Relaxed crystal structures

CuS (F-43m), relaxed in PBEsol:
{"group": "F-43m", "cell": {"a": 5.124}, "sites": [["Cu", "4a", 0, 0, 0], ["S", "4c", 0.25, 0.25, 0.25]]}
